Relaxed structures: Fe7Al2

One point defect at a time was put into Fe7Al2: Al vacancy; Fe vacancy (next to 8 Fe); Fe vacancy (next to 4 Al and 10 Fe). The perfect cell has 36 atoms. Its lattice was held, and the atoms relaxed.

A neutral Al vacancy in Fe7Al2 (P-3m1), 36-atom cell, spin-polarized, relaxed in PBEsol:
{"group": "P3m1", "cell": {"a": 8.015, "c": 7.333}, "sites": [["Al", "1c", "2/3", "1/3", 0.2308], ["Al", "3d", 0.001, 0.5005, 0.7754], ["Al", "3d", 0.1628, 0.3255, 0.221], ["Fe", "1a", 0, 0, 0.0557], ["Fe", "1a", 0, 0, 0.4375], ["Fe", "1b", "1/3", "2/3", 0.3339], ["Fe", "1b", "1/3", "2/3", 0.6547], ["Fe", "1b", "1/3", "2/3", 0.9954], ["Fe", "1c", "2/3", "1/3", 0.5734], ["Fe", "1c", "2/3", "1/3", 0.8931], ["Fe", "3d", 0.003, 0.5015, 0.1101], ["Fe", "3d", 0.1571, 0.3142, 0.8833], ["Fe", "3d", 0.1681, 0.3363, 0.5601], ["Fe", "3d", 0.3117, 0.1559, 0.6731], ["Fe", "3d", 0.3329, 0.1664, 0.35], ["Fe", "3d", 0.3437, 0.1718, 0.0081], ["Fe", "3d", 0.5001, 0.0003, 0.4358]]}

A neutral Fe vacancy (next to 8 Fe) in Fe7Al2 (P-3m1), 36-atom cell, spin-polarized, relaxed in PBEsol (doubtful: the result may have an error that comes from the set-up or the analysis):
{"group": "P-3m1", "cell": {"a": 8.015, "c": 7.333}, "sites": [["Al", "2d", "1/3", "2/3", 0.2184], ["Al", "6i", 0.1691, 0.3381, 0.7654], ["Fe", "2c", 0, 0, 0.3448], ["Fe", "2d", "1/3", "2/3", 0.5628], ["Fe", "2d", "1/3", "2/3", 0.8901], ["Fe", "3e", 0, 0.5, 0], ["Fe", "6i", 0.0024, 0.5012, 0.3401], ["Fe", "6i", 0.1584, 0.3168, 0.0973], ["Fe", "6i", 0.1669, 0.3339, 0.4299]]}

A neutral Fe vacancy (next to 4 Al and 10 Fe) in Fe7Al2 (P-3m1), 36-atom cell, spin-polarized, relaxed in PBEsol:
{"group": "P3m1", "cell": {"a": 8.015, "c": 7.333}, "sites": [["Al", "1a", 0, 0, 0.7366], ["Al", "1c", "2/3", "1/3", 0.2326], ["Al", "3d", 0.0024, 0.5012, 0.7776], ["Al", "3d", 0.1679, 0.3359, 0.2204], ["Fe", "1a", 0, 0, 0.1007], ["Fe", "1b", "1/3", "2/3", 0.3408], ["Fe", "1b", "1/3", "2/3", 0.6582], ["Fe", "1b", "1/3", "2/3", 0.9985], ["Fe", "1c", "2/3", "1/3", 0.5685], ["Fe", "1c", "2/3", "1/3", 0.8973], ["Fe", "3d", 0.1624, 0.3249, 0.8867], ["Fe", "3d", 0.1665, 0.333, 0.5645], ["Fe", "3d", 0.3198, 0.1599, 0.349], ["Fe", "3d", 0.3338, 0.1669, 0.0042], ["Fe", "3d", 0.3395, 0.1697, 0.6641], ["Fe", "3d", 0.5001, 0.0003, 0.4341], ["Fe", "3d", 0.5011, 0.0021, 0.1105]]}
